Relaxed structures from a DFT study of W on N's site in free-standing monolayer h-BN

They can include metastable forms and reference structures, such as a clean host or a free molecule. Learned potentials proposed many of the starting structures, and made any amorphous part.

A slab (B81N80W, charge -1, net moment 2 μB), relaxed in rev-vdW-DF2:
162
Lattice="22.5838 0 0 -11.2919 19.5581 0 0 0 16" pbc="T T F"
B 10.035 -0.001 6.8
B 12.549 -0.001 6.8
N 10.036 1.448 6.814
N 12.548 1.448 6.813
B 8.777 2.171 6.845
B 11.292 2.171 6.814
B 13.806 2.171 6.843
N 11.292 3.621 6.822
N 13.803 3.62 6.848
B 10.035 4.344 6.833
B 12.549 4.344 6.831
N 10.036 5.794 6.832
N 12.548 5.794 6.829
B 8.779 6.517 6.845
B 11.292 6.518 6.826
B 13.805 6.517 6.838
N 8.781 7.968 6.834
N 11.292 7.968 6.823
N 13.803 7.968 6.825
N 16.313 7.967 6.842
B -5.014 8.689 6.836
B 5.014 8.689 6.849
B 7.525 8.692 6.837
B 10.036 8.693 6.827
B 12.548 8.693 6.823
B 15.059 8.692 6.825
N -5.017 10.141 6.805
N -2.508 10.14 6.804
N 0 10.14 6.809
N 2.508 10.14 6.813
N 5.017 10.141 6.819
N 7.527 10.142 6.826
N 10.037 10.142 6.831
N 12.547 10.143 6.827
N 15.057 10.142 6.814
B -6.272 10.867 6.806
B -3.762 10.864 6.793
B -1.254 10.863 6.79
B 1.254 10.863 6.794
B 3.762 10.864 6.804
B 6.272 10.867 6.819
B 8.782 10.869 6.834
B 11.292 10.87 6.84
B 13.802 10.869 6.826
N -6.273 12.316 6.806
N -3.764 12.315 6.776
N -1.254 12.314 6.764
N 1.255 12.314 6.768
N 3.764 12.315 6.787
N 6.273 12.316 6.818
N 13.801 12.317 6.844
B -7.528 13.044 6.837
B -5.019 13.041 6.793
B -2.509 13.039 6.765
B 0 13.038 6.759
B 2.509 13.039 6.772
B 5.019 13.041 6.804
B 7.528 13.044 6.847
N -5.019 14.489 6.804
N -2.51 14.488 6.763
N 0 14.488 6.751
N 2.51 14.488 6.769
N 5.019 14.489 6.813
B -3.766 15.214 6.789
B -1.255 15.212 6.758
B 1.255 15.212 6.76
B 3.766 15.214 6.796
N -3.765 16.661 6.807
N -1.255 16.661 6.765
N 1.255 16.661 6.767
N 3.765 16.661 6.811
B -2.512 17.386 6.792
B 0 17.385 6.77
B 2.512 17.386 6.794
N -2.511 18.833 6.809
N 0 18.833 6.783
N 2.511 18.833 6.81
B 7.521 -0.001 6.857
B 15.062 -0.001 6.857
N 7.525 1.448 6.875
N 15.059 1.448 6.872
B 6.263 2.169 6.943
B 16.321 2.169 6.94
N 6.27 3.62 6.946
N 8.78 3.62 6.852
N 16.313 3.62 6.94
B 7.52 4.342 6.889
B 15.063 4.342 6.883
N 5.016 5.793 6.949
N 7.526 5.794 6.875
N 15.058 5.794 6.866
N 17.568 5.793 6.938
B -3.756 6.512 6.937
B 3.756 6.512 6.947
B 6.266 6.515 6.891
B 16.318 6.515 6.88
N -3.761 7.966 6.867
N -1.253 7.966 6.893
N 1.253 7.966 6.898
N 3.762 7.966 6.879
N 6.271 7.967 6.855
B -2.505 8.687 6.852
B 0 8.687 6.866
B 2.506 8.687 6.861
N 8.782 12.317 6.852
N 11.292 12.317 6.869
B 10.038 13.047 6.886
B 12.546 13.047 6.882
N -7.528 14.491 6.868
N 7.528 14.491 6.876
N 10.037 14.491 6.944
N 12.547 14.491 6.94
B -8.784 15.223 6.938
B -6.276 15.218 6.852
B 6.276 15.218 6.86
B 8.784 15.223 6.943
N -6.275 16.663 6.893
N 6.275 16.663 6.898
B -5.023 17.388 6.864
B 5.023 17.388 6.868
N -5.021 18.834 6.895
N 5.021 18.834 6.896
B 5.009 0 6.993
B 17.575 0 6.994
N 5.017 1.447 7.016
N 17.567 1.447 7.014
B 5.007 4.339 7.01
B 17.577 4.339 7.002
N -2.507 5.794 7.013
N 2.507 5.794 7.02
B -1.25 6.51 6.993
B 1.25 6.511 6.997
B 11.292 15.225 7.005
N -8.782 16.663 7.013
N 8.782 16.663 7.017
B -7.533 17.393 6.992
B 7.533 17.393 6.995
N 3.765 3.622 7.134
N 18.819 3.623 7.129
N 0 5.792 7.072
N 11.292 16.659 7.131
N -7.531 18.835 7.069
N 7.531 18.835 7.071
B 3.752 2.165 7.164
B 18.832 2.165 7.161
B -2.496 4.34 7.161
B 2.496 4.339 7.166
B -10.036 17.4 7.162
B 10.037 17.4 7.163
B 2.502 0.004 7.281
B 20.082 0.004 7.282
B 0 4.337 7.283
N 2.525 1.448 7.369
N 20.058 1.448 7.369
N -1.262 3.636 7.369
N 1.262 3.636 7.372
N -10.028 18.82 7.369
N 10.029 18.821 7.37
B 1.313 2.206 7.802
B 21.27 2.207 7.801
B 11.292 19.491 7.801
W -0.001 1.449 9.249

A slab (B144N143W, charge -1, net moment 2 μB), relaxed in r2SCAN+rVV10:
288
Lattice="29.9931 0 0 -14.9966 25.9748 0 0 0 16" pbc="T T F"
B 12.495 -0.001 6.746
B 14.997 -0.001 6.731
B 17.498 -0.001 6.747
N 14.997 1.442 6.735
B 13.745 2.163 6.743
B 16.248 2.163 6.743
N 13.746 3.607 6.745
N 16.247 3.607 6.745
B 14.997 4.327 6.743
N 14.997 5.771 6.743
B 13.745 6.492 6.747
B 16.248 6.492 6.747
N 13.746 7.936 6.744
N 16.247 7.936 6.744
B 12.495 8.657 6.75
B 14.997 8.657 6.741
B 17.498 8.657 6.75
N 12.496 10.101 6.744
N 14.997 10.101 6.739
N 17.497 10.101 6.744
B 11.245 10.822 6.748
B 13.746 10.823 6.741
B 16.247 10.823 6.741
B 18.748 10.822 6.748
N 8.747 12.266 6.747
N 11.247 12.266 6.744
N 13.747 12.267 6.745
N 16.247 12.267 6.744
N 18.746 12.266 6.744
N 21.246 12.266 6.747
B -7.496 12.987 6.744
B -4.997 12.986 6.749
B 4.997 12.986 6.748
B 7.496 12.987 6.744
B 9.996 12.988 6.745
B 12.496 12.989 6.748
B 17.497 12.989 6.748
B 19.997 12.988 6.744
N -7.498 14.431 6.736
N -4.998 14.43 6.732
N -2.499 14.43 6.733
N 0 14.43 6.734
N 2.499 14.43 6.733
N 4.998 14.43 6.732
N 7.498 14.431 6.737
N 9.997 14.432 6.747
N 19.996 14.432 6.746
B -8.748 15.154 6.744
B -6.248 15.152 6.732
B -3.749 15.151 6.728
B -1.25 15.151 6.727
B 1.249 15.151 6.727
B 3.749 15.151 6.728
B 6.248 15.152 6.733
B 8.748 15.154 6.745
N -6.248 16.596 6.731
N -3.749 16.595 6.721
N -1.25 16.595 6.717
N 1.25 16.595 6.717
N 3.749 16.595 6.721
N 6.248 16.596 6.733
B -7.499 17.319 6.747
B -4.999 17.317 6.727
B -2.5 17.316 6.717
B 0 17.316 6.715
B 2.5 17.316 6.718
B 4.999 17.317 6.728
B 7.499 17.319 6.749
N -4.999 18.76 6.732
N -2.499 18.76 6.716
N 0 18.76 6.713
N 2.499 18.76 6.718
N 4.999 18.76 6.733
B -3.75 19.482 6.726
B -1.25 19.481 6.715
B 1.25 19.481 6.715
B 3.75 19.482 6.728
N -3.749 20.924 6.732
N -1.25 20.924 6.716
N 1.25 20.924 6.717
N 3.749 20.924 6.734
B -2.5 21.646 6.726
B 0 21.646 6.717
B 2.5 21.646 6.727
N -2.5 23.088 6.731
N 0 23.088 6.72
N 2.5 23.088 6.732
B -1.251 23.81 6.726
B 1.251 23.81 6.727
N -1.25 25.253 6.73
N 1.25 25.253 6.731
B 9.993 -0.001 6.793
B 20 -0.001 6.794
N 9.995 1.442 6.802
N 12.496 1.442 6.751
N 17.497 1.442 6.752
N 19.998 1.442 6.802
B 8.74 2.162 6.845
B 11.243 2.163 6.777
B 18.75 2.163 6.777
B 21.253 2.162 6.846
N 8.745 3.606 6.847
N 11.245 3.606 6.779
N 18.748 3.606 6.779
N 21.248 3.606 6.847
B 9.991 4.326 6.808
B 12.494 4.327 6.76
B 17.499 4.327 6.76
B 20.002 4.326 6.808
N 9.995 5.771 6.802
N 12.496 5.771 6.758
N 17.497 5.771 6.758
N 19.998 5.771 6.801
B 8.741 6.49 6.824
B 11.243 6.491 6.774
B 18.75 6.491 6.774
B 21.252 6.49 6.824
N 6.246 7.935 6.847
N 8.745 7.935 6.802
N 11.246 7.936 6.765
N 18.747 7.936 6.764
N 21.248 7.935 6.802
N 23.748 7.935 6.848
B -4.993 8.653 6.848
B 4.993 8.653 6.846
B 7.493 8.654 6.809
B 9.994 8.656 6.774
B 20 8.656 6.774
B 22.501 8.654 6.81
N -4.997 10.1 6.805
N -2.498 10.1 6.824
N 0 10.1 6.832
N 2.498 10.1 6.822
N 4.997 10.1 6.803
N 7.496 10.1 6.78
N 9.996 10.101 6.759
N 19.997 10.101 6.759
N 22.497 10.1 6.781
B -6.245 10.82 6.779
B -3.746 10.819 6.797
B -1.248 10.819 6.808
B 1.248 10.819 6.807
B 3.746 10.819 6.795
B 6.245 10.82 6.778
B 8.745 10.821 6.761
B 21.248 10.821 6.761
N -6.247 12.265 6.754
N -3.748 12.265 6.763
N -1.249 12.265 6.77
N 1.249 12.265 6.77
N 3.748 12.265 6.762
N 6.247 12.265 6.753
B -2.498 12.985 6.755
B 0 12.985 6.757
B 2.498 12.985 6.754
B 14.997 12.99 6.75
N 12.497 14.432 6.759
N 14.997 14.432 6.765
N 17.496 14.432 6.759
B 11.247 15.156 6.761
B 13.747 15.157 6.774
B 16.246 15.157 6.774
B 18.746 15.156 6.761
N -8.748 16.596 6.752
N 8.748 16.596 6.754
N 11.248 16.597 6.78
N 13.747 16.598 6.802
N 16.246 16.598 6.802
N 18.746 16.597 6.78
B -9.998 17.321 6.778
B 9.998 17.321 6.778
B 12.498 17.323 6.809
B 14.997 17.324 6.825
B 17.495 17.323 6.809
N -9.998 18.762 6.803
N -7.498 18.761 6.761
N 7.498 18.761 6.763
N 9.998 18.762 6.804
N 12.497 18.763 6.848
N 17.496 18.763 6.848
B -11.249 19.489 6.846
B -8.75 19.486 6.794
B -6.25 19.483 6.752
B 6.25 19.483 6.755
B 8.75 19.486 6.795
B 11.249 19.489 6.846
N -8.749 20.926 6.821
N -6.249 20.925 6.768
N 6.249 20.925 6.77
N 8.749 20.926 6.823
B -7.501 21.649 6.806
B -5.001 21.647 6.755
B 5.001 21.647 6.757
B 7.501 21.649 6.807
N -7.499 23.089 6.83
N -4.999 23.089 6.768
N 4.999 23.089 6.769
N 7.499 23.089 6.831
B -6.253 23.811 6.805
B -3.752 23.81 6.752
B 3.752 23.81 6.754
B 6.253 23.811 6.807
N -6.251 25.253 6.821
N -3.75 25.253 6.76
N 3.75 25.253 6.762
N 6.251 25.253 6.822
B 7.49 -0.001 6.876
B 22.503 -0.001 6.877
N 7.495 1.442 6.889
N 22.498 1.442 6.89
B 7.489 4.324 6.892
B 22.505 4.324 6.892
N 7.495 5.77 6.871
N 22.498 5.77 6.872
B 6.24 6.488 6.893
B 23.754 6.488 6.893
N -3.746 7.935 6.891
N -1.248 7.935 6.923
N 1.248 7.935 6.923
N 3.746 7.935 6.89
B -2.495 8.652 6.878
B 0 8.652 6.892
B 2.495 8.652 6.877
N 14.997 18.763 6.872
B 13.748 19.492 6.893
B 16.246 19.492 6.893
N -11.248 20.927 6.89
N 11.248 20.927 6.89
B -10.001 21.653 6.877
B 10.001 21.653 6.877
N -9.999 23.091 6.922
N 9.999 23.091 6.923
B -8.754 23.813 6.891
B 8.754 23.813 6.892
N -8.751 25.253 6.922
N 8.751 25.253 6.922
B 4.988 0 7.023
B 25.005 0 7.023
N 4.997 1.441 7.043
N 24.996 1.441 7.043
B 6.237 2.161 6.963
B 23.756 2.161 6.963
N 6.246 3.606 6.962
N 23.748 3.606 6.962
B 4.986 4.322 7.028
B 25.007 4.322 7.028
N -2.497 5.772 7.043
N 2.497 5.772 7.043
N 4.996 5.77 6.962
N 24.997 5.77 6.962
B -3.74 6.486 6.964
B -1.245 6.484 7.023
B 1.245 6.484 7.023
B 3.74 6.486 6.963
N 13.747 20.928 6.962
N 16.246 20.928 6.962
B -12.499 21.658 6.963
B 12.499 21.658 6.963
B 14.997 21.661 7.028
N -12.496 23.091 7.043
N 12.496 23.091 7.043
B -11.253 23.819 7.023
B 11.253 23.819 7.023
N 0 5.77 7.102
N -11.25 25.255 7.101
N 11.25 25.255 7.102
B 3.736 2.156 7.195
B 26.257 2.156 7.195
N 3.751 3.608 7.162
N 26.242 3.608 7.161
B -2.486 4.322 7.195
B 2.486 4.322 7.196
N 14.997 23.087 7.162
B -13.746 23.826 7.195
B 13.746 23.826 7.195
B 2.492 0.004 7.317
B 27.501 0.004 7.318
B 0 4.32 7.318
N 2.517 1.442 7.404
N 27.476 1.442 7.404
N -1.258 3.623 7.404
N 1.258 3.623 7.405
N -13.737 25.238 7.404
N 13.737 25.239 7.404
B 1.312 2.201 7.848
B 28.681 2.201 7.848
B 14.997 25.902 7.848
W 0 1.443 9.287
